Relaxed surfaces of Co16Al12Si4Sr4NaLi (P4mm)

Miller indices refer to the conventional cell with roughly a = 4.0 Å, c = 38.5 Å. A slab's termination, or an adsorbate's site, needn't be the most stable one. Unless it was free, the lattice is the bulk crystal's, which may come from another functional.

A (115) slab (48 Al, 64 Co, 4 Li, 4 Na, 16 Si and 16 Sr atoms, net moment 0.1 μB), relaxed in r2SCAN with the first 56 atoms held:
152
Lattice="5.5993 0 0 -2.7996 40.9296 0 0 0 25.9375" pbc="T T F"
Al 2.8 28.373 11.226
Co 1.4 16.212 11.269
Co 4.199 16.212 11.269
Al 0 28.443 11.251
Co -1.4 32.958 11.405
Co 1.4 32.958 11.405
Al 0 37.501 11.569
Al 2.8 37.501 11.569
Co 1.4 1.106 11.73
Co 4.199 1.106 11.729
Sr 0 13.267 11.687
Li 2.8 21.443 11.683
Si 0 5.409 11.806
Co -1.4 26.557 12.055
Co 1.4 26.557 12.055
Si 2.8 14.703 12.209
Al 0 31.129 12.229
Al 2.8 31.121 12.226
Sr 2.8 6.725 12.285
Co -1.4 35.667 12.391
Co 1.4 35.667 12.391
Sr 0 23.667 12.492
Al 0 40.206 12.553
Al 2.8 40.213 12.556
Co 1.4 3.843 12.726
Co 4.199 3.844 12.726
Si 0 16.77 12.962
Si 2.8 24.995 12.976
Co -1.4 29.296 13.052
Co 1.4 29.297 13.052
Al 0 33.834 13.213
Al 2.8 33.834 13.213
Na 0 9.511 13.299
Co -1.4 38.377 13.377
Co 1.4 38.376 13.377
Al 2.8 1.962 13.531
Sr 2.8 18.209 13.485
Al 0 2.031 13.556
Co 1.4 15.255 13.9
Co 4.199 15.255 13.9
Al 0 27.416 13.857
Al 2.8 27.485 13.882
Co -1.4 32.001 14.036
Co 1.4 32 14.036
Al 0 36.544 14.2
Al 2.8 36.544 14.2
Sr 2.8 12.31 14.317
Li 0 20.485 14.314
Co 1.4 0.148 14.36
Co 4.199 0.149 14.36
Si 2.8 4.452 14.437
Co -1.4 25.599 14.685
Co 1.4 25.6 14.686
Si 0 13.745 14.84
Al 0 30.164 14.857
Al 2.8 30.171 14.86
Co -1.401 31.545 7.738
Co 1.401 31.545 7.738
Si -0.001 18.75 7.768
Sr 2.799 19.898 7.818
Al 0 35.7 7.981
Al 2.8 35.697 7.982
Na 0.001 11.683 8.096
Co -1.408 40.567 8.064
Co 1.408 40.568 8.062
Al 2.799 3.771 8.312
Al 0 3.776 8.358
Al 0 29.573 8.505
Al 2.8 29.57 8.494
Co -1.399 33.92 8.743
Co 1.399 33.92 8.743
Sr 2.799 14.624 8.764
Co 1.319 17.313 8.835
Co 4.279 17.312 8.834
Al 0 38.614 8.836
Al 2.8 38.608 8.826
Co 4.188 1.986 9.049
Li 0 22.114 8.965
Co 1.412 1.987 9.05
Si 2.799 6.326 9.154
Sr -0.001 7.533 9.303
Co -1.378 27.749 9.399
Co 1.378 27.748 9.399
Si 0 15.704 9.602
Al 0 32.122 9.617
Al 2.8 32.123 9.616
Sr 2.799 24.91 9.663
Co -1.399 36.726 9.664
Co 1.399 36.727 9.664
Al 0 0.237 9.947
Al 2.8 0.235 9.949
Co 1.4 4.815 10.054
Co 4.199 4.815 10.054
Si 0 26.105 10.24
Na 2.8 10.493 10.384
Si 2.799 17.814 10.408
Co -1.402 30.291 10.448
Co 1.402 30.291 10.448
Al 0 34.813 10.55
Al 2.8 34.813 10.549
Co -1.4 39.324 10.751
Co 1.4 39.324 10.751
Al 0 2.888 10.88
Al 2.8 2.953 10.906
Sr 0 19.225 10.889
Sr 0 5.666 15.02
Co -1.399 34.707 15.016
Co 1.4 34.707 15.016
Sr 2.8 22.678 15.183
Al 0 39.21 15.207
Al 2.8 39.203 15.213
Co 1.384 2.866 15.361
Co 4.215 2.867 15.36
Si 2.8 15.821 15.56
Si 0 24.008 15.604
Co -1.397 28.314 15.745
Co 1.397 28.314 15.745
Al 0 32.863 15.82
Al 2.799 32.864 15.821
Al 0 0.91 16.106
Na 2.799 8.627 16.06
Co -1.401 37.282 16.088
Co 1.401 37.282 16.088
Al 2.8 1.04 16.168
Co 1.482 14.25 16.389
Co 4.117 14.25 16.389
Sr 0 16.984 16.384
Al 2.8 26.447 16.516
Al 0 26.516 16.604
Co -1.399 31.094 16.685
Co 1.399 31.095 16.686
Al 0 35.415 16.937
Al 2.8 35.415 16.938
Li 2.797 19.708 17.022
Co -1.378 40.081 17.016
Co 1.378 40.081 17.016
Si 0 3.191 17.235
Co -1.435 24.618 17.181
Co 1.436 24.617 17.18
Sr 0 11.65 17.381
Al 0 29.33 17.433
Al 2.8 29.323 17.424
Si 2.8 12.848 17.487
Co -1.399 33.462 17.706
Co 1.399 33.462 17.706
Sr 2.8 4.233 17.79
Al 0 38.293 17.756
Al 2.8 38.328 17.757
Co 1.326 1.375 18.078
Co 4.273 1.374 18.079
Sr 0 22.066 18.27
Si 2.8 23.299 18.294

A (116) slab (48 Al, 64 Co, 4 Li, 4 Na, 16 Si and 16 Sr atoms, net moment 0.1 μB), relaxed in r2SCAN with the first 62 atoms held:
152
Lattice="5.5993 0 0 0 41.9696 0 0 0 25.405" pbc="T T F"
Na 2.8 7.408 10.686
Al 0 35.451 10.714
Al 2.8 35.451 10.714
Si 2.8 14.674 10.805
Sr 2.8 21.587 10.769
Al 0 29.043 10.97
Al 2.8 29.05 10.973
Co 1.4 39.967 11.159
Co 4.199 39.966 11.158
Si 0 22.882 11.334
Sr 0 16.077 11.418
Co 1.4 33.57 11.42
Co 4.199 33.57 11.42
Si 0 2.287 11.505
Co 1.4 13.102 11.646
Co 4.199 13.102 11.646
Co 1.4 27.17 11.68
Co 4.199 27.17 11.68
Sr 0 10.137 11.878
Al 0 38.096 11.869
Al 2.8 38.089 11.866
Sr 2.8 3.571 12.065
Al 0 31.688 12.125
Al 2.8 31.688 12.126
Co 1.4 0.667 12.325
Co 4.199 0.667 12.325
Li 2.8 18.297 12.387
Al 2.8 25.242 12.365
Al 0 25.31 12.395
Si 2.8 11.537 12.49
Co 1.4 36.212 12.574
Co 4.199 36.211 12.574
Co 1.4 29.807 12.831
Co 4.199 29.807 12.831
Al 2.8 40.708 13.01
Al 0 40.775 13.039
Co 1.4 23.377 13.078
Co 4.199 23.378 13.079
Na 0 6.288 13.252
Sr 0 20.466 13.334
Al 0 34.331 13.28
Al 2.8 34.331 13.28
Si 0 13.553 13.37
Al 0 27.93 13.539
Al 2.8 27.922 13.536
Co 1.4 38.846 13.724
Co 4.199 38.846 13.724
Si 2.8 21.761 13.9
Sr 2.8 14.957 13.983
Co 1.4 32.449 13.985
Co 4.199 32.449 13.985
Si 2.8 1.166 14.07
Co 1.4 11.982 14.211
Co 4.199 11.982 14.211
Co 1.4 26.05 14.246
Co 4.199 26.049 14.245
Sr 2.8 9.016 14.444
Al 0 36.968 14.432
Al 2.8 36.976 14.435
Sr 0 2.45 14.631
Al 0 30.568 14.691
Al 2.8 30.567 14.691
Co 1.402 32.299 7.68
Co 4.198 32.297 7.681
Al 2.8 0.886 7.939
Co 1.451 26.136 7.911
Co 4.149 26.124 7.928
Al 0 0.889 8.005
Sr 0.004 23.251 8.026
Al 0 36.445 8.206
Al 2.799 36.448 8.21
Na 0 8.714 8.283
Si 0 15.823 8.266
Al 0 30.323 8.347
Sr 2.8 16.987 8.426
Al 2.801 30.306 8.358
Si 2.804 24.298 8.634
Co 1.414 41.117 8.682
Co 4.185 41.117 8.682
Co 1.401 34.637 8.839
Co 4.198 34.638 8.84
Si 2.799 3.398 8.92
Co 1.389 28.354 9.019
Co 4.214 28.353 9.02
Sr 2.8 11.621 9.067
Sr 0 4.595 9.171
Co 1.307 14.307 9.229
Co 4.292 14.306 9.228
Al 0 39.241 9.205
Al 2.799 39.235 9.212
Li 0.009 19.123 9.646
Al -0.001 32.815 9.584
Al 2.8 32.813 9.586
Co 1.407 1.836 9.741
Co 4.192 1.836 9.742
Al 0.002 26.4 9.83
Al 2.799 26.524 9.879
Si 0 12.666 9.95
Co 1.398 37.364 9.952
Co 4.201 37.364 9.951
Co 1.397 30.941 10.296
Co 4.202 30.941 10.297
Co 1.414 24.511 10.518
Co 4.185 24.513 10.518
Al 0 41.823 10.475
Al 2.8 41.898 10.499
Al 0 24.117 14.906
Al 2.8 24.192 14.931
Co 1.385 41.505 14.89
Co 4.214 41.505 14.89
Si 0 10.352 14.989
Co 1.402 35.077 15.109
Co 4.197 35.077 15.109
Co 1.402 28.653 15.454
Co 4.197 28.654 15.453
Al 0 39.492 15.526
Al 2.8 39.613 15.575
Li 5.594 17.241 15.657
Co 1.391 22.206 15.66
Co 4.209 22.206 15.66
Al 0 33.206 15.82
Al 2.8 33.203 15.821
Na 2.799 5.266 15.937
Si 2.799 12.436 15.908
Al 0 26.781 16.194
Al 2.8 26.773 16.201
Sr 2.8 19.455 16.261
Co 1.412 37.662 16.384
Co 4.186 37.662 16.384
Si 0.001 20.628 16.453
Co 1.479 10.781 16.59
Co 4.12 10.781 16.59
Co 1.399 31.381 16.566
Co 4.201 31.38 16.566
Co 1.384 24.895 16.723
Co 4.215 24.895 16.723
Sr 5.598 13.43 16.815
Si 0 41.721 16.777
Al 0 35.712 17.048
Al 2.799 35.694 17.059
Al 0 29.569 17.195
Al 2.8 29.573 17.199
Li 2.79 15.78 17.316
Sr 2.8 0.773 17.386
Sr 0 8.133 17.445
Al 2.8 23.152 17.397
Al 0 23.149 17.461
Co 1.346 39.882 17.486
Co 4.254 39.883 17.486
Si 2.799 9.329 17.621
Co 1.398 33.719 17.726
Co 4.201 33.719 17.726

A (115) slab (48 Al, 64 Co, 4 Li, 4 Na, 16 Si and 16 Sr atoms, net moment 2.5 μB), relaxed in r2SCAN with the first 60 atoms held:
152
Lattice="5.5993 0 0 -2.7996 40.9296 0 0 0 25.6223" pbc="T T F"
Co 1.4 1.106 10.834
Co 4.199 1.106 10.834
Sr 0 13.267 10.792
Li 2.8 21.443 10.788
Si 0 5.409 10.911
Co -1.4 26.557 11.16
Co 1.4 26.557 11.159
Si 2.8 14.703 11.314
Al 0 31.129 11.334
Al 2.8 31.121 11.331
Sr 2.8 6.725 11.39
Co -1.4 35.667 11.496
Co 1.4 35.667 11.496
Sr 0 23.667 11.597
Al 0 40.206 11.658
Al 2.8 40.213 11.661
Co 1.4 3.843 11.831
Co 4.199 3.844 11.831
Si 0 16.77 12.067
Si 2.8 24.995 12.081
Co -1.4 29.296 12.157
Co 1.4 29.297 12.157
Al 0 33.834 12.318
Al 2.8 33.834 12.318
Na 0 9.511 12.404
Co -1.4 38.377 12.482
Co 1.4 38.376 12.482
Al 2.8 1.962 12.636
Sr 2.8 18.209 12.59
Al 0 2.031 12.661
Co 1.4 15.255 13.005
Co 4.199 15.255 13.005
Al 0 27.416 12.962
Al 2.8 27.485 12.987
Co -1.4 32.001 13.141
Co 1.4 32 13.141
Al 0 36.544 13.305
Al 2.8 36.544 13.304
Sr 2.8 12.31 13.422
Li 0 20.485 13.419
Co 1.4 0.148 13.465
Co 4.199 0.149 13.465
Si 2.8 4.452 13.542
Co -1.4 25.599 13.79
Co 1.4 25.6 13.79
Si 0 13.745 13.945
Sr 0 5.768 14.021
Al 0 30.164 13.962
Al 2.8 30.171 13.965
Co -1.4 34.71 14.127
Co 1.4 34.71 14.127
Sr 2.8 22.71 14.228
Al 2.8 39.248 14.289
Al 0 39.256 14.292
Co 1.4 2.887 14.462
Co 4.199 2.886 14.461
Si 2.8 15.813 14.697
Si 0 24.038 14.711
Co -1.4 28.34 14.788
Co 1.4 28.339 14.787
Al 0 29.413 7.779
Al 2.8 29.378 7.798
Co -1.402 34.239 7.822
Co 1.402 34.238 7.822
Co 1.399 17.13 7.923
Co 4.198 17.129 7.924
Sr 2.802 14.391 8.032
Al 0 38.413 8.068
Al 2.8 38.413 8.065
Co 1.43 2.398 8.192
Co 4.169 2.398 8.192
Si 2.799 6.135 8.185
Sr -0.001 7.35 8.21
Li 0.008 22.774 8.296
Co -1.359 27.665 8.575
Co 1.359 27.665 8.575
Al 0 32.283 8.6
Al 2.8 32.281 8.598
Si 0.002 15.56 8.692
Sr 2.8 24.949 8.809
Co -1.4 36.624 8.822
Co 1.4 36.624 8.822
Al 0 0.406 8.916
Al 2.8 0.404 8.912
Co 4.197 4.691 9.149
Co 1.403 4.692 9.152
Si -0.001 26.017 9.398
Si 2.797 17.832 9.525
Co -1.402 30.418 9.458
Co 1.401 30.418 9.458
Na 2.804 10.357 9.643
Al 0 34.838 9.702
Al 2.8 34.837 9.704
Co -1.401 39.436 9.746
Co 1.402 39.435 9.746
Sr -0.003 19.228 9.78
Al 0 2.908 10.067
Al 2.8 2.987 10.109
Al 2.8 28.431 10.341
Co 1.403 16.22 10.39
Co 4.195 16.222 10.384
Al 0 28.519 10.365
Co -1.4 32.984 10.516
Co 1.4 32.984 10.516
Al 0 37.526 10.633
Al 2.8 37.527 10.634
Al 0 32.849 14.989
Al 2.8 32.85 14.989
Co -1.4 37.393 15.107
Co 1.4 37.393 15.107
Al 0 0.921 15.258
Al 2.8 1.01 15.28
Na 2.798 8.579 15.29
Sr 0.002 17.267 15.268
Al 2.8 26.453 15.518
Co 1.399 14.304 15.612
Co 4.203 14.303 15.626
Al 0 26.527 15.563
Co -1.398 30.94 15.876
Co 1.398 30.94 15.877
Al 0 35.539 15.919
Al 2.8 35.538 15.92
Si 0 3.395 16.219
Co -1.398 39.955 16.166
Co 1.398 39.955 16.166
Li 2.804 19.814 16.307
Sr -0.005 11.567 16.502
Si 2.796 12.835 16.531
Co -1.412 24.729 16.469
Co 1.413 24.731 16.474
Al 0 29.037 16.702
Al 2.8 29.041 16.708
Sr 2.8 4.509 16.84
Co -1.399 33.752 16.8
Co 1.4 33.752 16.8
Co 1.365 1.774 17.045
Co 4.234 1.774 17.045
Al 0 38.092 17.026
Al 2.8 38.091 17.023
Si 0.01 14.788 17.279
Sr 0.006 22.039 17.411
Si 2.803 23.203 17.354
Co -1.431 27.05 17.432
Co 1.432 27.053 17.432
Na -0.001 7.419 17.582
Al 0 31.963 17.557
Al 2.8 31.963 17.555
Al 0 0.033 17.843
Al 2.8 0.061 17.827
Co -1.398 36.135 17.801
Co 1.398 36.136 17.801
Sr 2.809 15.729 18.036

A (113) slab (48 Al, 64 Co, 4 Li, 4 Na, 16 Si and 16 Sr atoms, net moment 0.4 μB), relaxed in r2SCAN with the first 61 atoms held:
152
Lattice="5.5993 0 0 -2.7996 39.3678 0 0 0 26.2273" pbc="T T F"
Co 1.4 1.925 11.05
Co 4.199 1.925 11.05
Sr 0 21.918 11.118
Si 2.8 9.008 11.164
Co -1.4 29.403 11.319
Co 1.4 29.402 11.319
Sr 0 10.377 11.463
Al 0 36.769 11.495
Al 2.8 36.769 11.495
Li 2.8 24.285 11.635
Co 1.4 4.733 11.664
Co 4.199 4.734 11.664
Co 1.4 19.045 11.923
Co 4.199 19.045 11.923
Co -1.4 32.251 11.941
Co 1.4 32.251 11.941
Al 0 0.218 12.11
Al 2.8 0.219 12.11
Na 2.8 13.273 12.096
Sr 0 26.597 12.14
Co 1.4 7.58 12.285
Co 4.199 7.58 12.285
Si 2.8 27.978 12.441
Co -1.4 35.062 12.555
Co 1.4 35.062 12.555
Al 0 3.03 12.724
Al 2.8 3.038 12.726
Sr 0 16.183 12.731
Al 0 30.494 12.991
Al 2.8 30.567 13.006
Si 2.8 17.675 13.057
Co -1.4 37.879 13.17
Co 1.4 37.879 13.17
Al 0 5.823 13.334
Al 2.8 5.894 13.35
Si 0 19.825 13.526
Al 0 33.351 13.615
Al 2.8 33.359 13.616
Co 1.4 1.327 13.785
Co 4.199 1.328 13.785
Si 0 8.411 13.899
Sr 2.8 21.321 13.853
Co -1.4 28.805 14.055
Co 1.4 28.806 14.055
Sr 2.8 9.78 14.198
Al 0 36.171 14.23
Al 2.8 36.172 14.23
Co 1.4 4.137 14.399
Co 4.199 4.136 14.399
Li 0 23.687 14.37
Co 1.4 18.448 14.658
Co 4.199 18.448 14.658
Co -1.4 31.654 14.677
Co 1.4 31.653 14.677
Na 0 12.676 14.831
Al 0 38.989 14.846
Al 2.8 38.989 14.846
Sr 2.8 26 14.875
Co 1.4 6.982 15.02
Co 4.199 6.983 15.02
Si 0 27.38 15.176
Co 1.388 0.006 7.58
Co 4.187 0.005 7.58
Al -0.002 6.907 7.901
Al 2.797 6.933 7.947
Sr 2.799 22.223 8.018
Co 1.399 2.55 8.133
Co 4.198 2.551 8.132
Si -0.001 21.03 8.084
Al 0.002 34.517 8.184
Al 2.801 34.548 8.178
Si -0.001 9.552 8.436
Sr 2.799 10.756 8.437
Co -1.341 30.491 8.446
Co 1.34 30.492 8.445
Al 0.003 37.533 8.642
Al 2.803 37.535 8.642
Co 1.391 5.26 8.878
Co 4.201 5.259 8.877
Li 0.004 24.675 8.871
Sr 2.8 27.575 9.141
Co -1.416 32.873 9.17
Co 1.418 32.874 9.171
Co -1.327 19.769 9.345
Co 1.326 19.77 9.345
Al -0.009 0.864 9.375
Al 2.791 0.863 9.375
Na 0 13.831 9.387
Co 1.398 8.167 9.495
Co 4.198 8.166 9.494
Si 0 28.82 9.522
Sr 2.8 17.076 9.672
Co -1.398 35.771 9.708
Co 1.402 35.771 9.708
Al -0.003 3.618 9.964
Al 2.796 3.614 9.958
Si 0 18.299 10.344
Al 2.8 31.13 10.276
Al 0 31.254 10.314
Co -1.397 38.494 10.439
Co 1.403 38.494 10.439
Al -0.002 6.444 10.594
Al 2.799 6.377 10.58
Si 2.799 20.495 10.838
Al 0 33.991 10.84
Al 2.8 33.983 10.846
Co -1.4 34.474 15.282
Co 1.4 34.473 15.282
Al 0 2.446 15.501
Al 2.799 2.433 15.503
Sr 2.8 15.551 15.535
Si 0.001 17.004 15.748
Al 2.8 29.929 15.734
Al 0 29.997 15.75
Al 2.794 5.153 16.012
Co -1.399 37.194 15.989
Co 1.4 37.192 15.988
Al -0.015 5.286 16.065
Si 2.8 19.222 16.227
Al 0 32.759 16.327
Al 2.8 32.76 16.322
Co 1.401 0.683 16.613
Co 4.199 0.685 16.615
Si 2.798 7.581 16.803
Co -1.402 28.2 16.832
Co 1.402 28.2 16.832
Sr 0.001 20.478 16.89
Li 2.803 23.171 17.06
Al 0 35.423 17.093
Al 2.8 35.422 17.087
Co 1.388 3.572 17.214
Co 4.214 3.562 17.2
Sr -0.003 8.775 17.199
Co 1.472 17.761 17.233
Co 4.131 17.763 17.234
Co -1.411 31.131 17.428
Co 1.411 31.13 17.427
Al 0.001 38.359 17.495
Al 2.8 38.357 17.495
Na 2.795 12.132 17.617
Co 1.458 5.934 17.922
Co 4.091 5.899 17.905
Sr 0 25.604 17.931
Si 2.799 26.815 17.923
Co -1.398 33.606 18.118
Co 1.398 33.606 18.118
Al 0.004 1.904 18.188
Al 2.802 1.925 18.185
Al 0 29.461 18.363
Al 2.799 29.475 18.408
Sr 0.002 15.366 18.636
Si 2.802 16.573 18.555
